Relaxed point defects in HfMgSc2Se6 (R3)

Each is one defect in a periodic cell, named by the atoms that it adds and removes. Nearby atoms may have rearranged, and its site needn't be the most stable one. Unless it was free, the lattice is the bulk crystal's, which may come from another functional.

One Se vacancy (Hf7Mg7Sc14Se41, net moment 1.1 μB), relaxed in r2SCAN:
69
Lattice="3.3662 9.7172 -6.142 -6.7323 7.7738 6.142 6.7323 19.4345 6.142" pbc="T T T"
Hf 3.35 9.713 -3.194
Se 2.288 7.857 -1.589
Se 2.133 15.548 -1.551
Se 5.684 17.379 -1.557
Se 5.485 21.359 -1.553
Se 2.312 11.54 -1.549
Se -0.996 13.711 -1.542
Sc 0.005 7.784 -0.19
Sc 3.364 13.6 -0.187
Sc -0.015 19.453 -0.226
Mg 0.026 3.921 0.338
Mg -0.004 15.55 0.292
Mg 3.387 21.365 0.285
Se 1.148 5.995 1.512
Se -2.114 7.683 1.505
Se 0.998 9.653 1.513
Se -2.266 11.804 1.527
Se 1.238 13.531 1.533
Se -2.441 15.467 1.507
Se 4.355 15.475 1.53
Se 1.113 17.633 1.515
Se -2.136 19.343 1.497
Se 4.616 19.331 1.528
Se 0.983 21.32 1.492
Se 4.544 23.475 1.514
Se 4.372 27.161 1.544
Se 7.826 29.27 1.537
Hf -3.333 5.839 2.942
Hf -0.01 11.649 2.938
Hf 3.348 17.482 2.904
Hf 0.007 23.316 2.942
Hf 3.34 29.163 2.987
Hf 6.566 23.056 3.127
Sc -0.032 19.444 3.223
Sc 0.008 7.777 3.252
Sc -3.25 13.611 3.296
Sc 3.348 13.603 3.266
Sc 3.375 25.264 3.252
Sc 6.74 31.077 3.26
Se -4.657 11.67 4.52
Se 2.308 19.397 4.508
Se 5.747 25.148 4.505
Se -4.417 7.645 4.593
Se -1.061 9.828 4.59
Se -1.003 13.498 4.603
Se 2.338 15.676 4.649
Se -1.258 17.487 4.578
Se -1.065 21.494 4.583
Se 2.123 23.321 4.582
Se 2.315 27.311 4.608
Se 5.472 29.153 4.603
Se 5.427 17.451 4.654
Se 5.663 21.338 4.711
Se 2.27 30.99 4.657
Sc 0.001 27.198 5.95
Sc 3.481 33.027 5.893
Sc 0.004 15.58 5.961
Sc 3.28 21.39 6.008
Mg 3.234 17.674 6.282
Mg -3.359 17.49 6.427
Mg -0.017 23.325 6.408
Mg 3.355 29.14 6.448
Se -2.108 15.471 7.664
Se -2.236 19.583 7.679
Se 1.211 21.319 7.703
Se 4.368 23.248 7.656
Se 1.151 25.384 7.66
Se 0.974 29.08 7.694
Sc 0.015 27.096 9.385
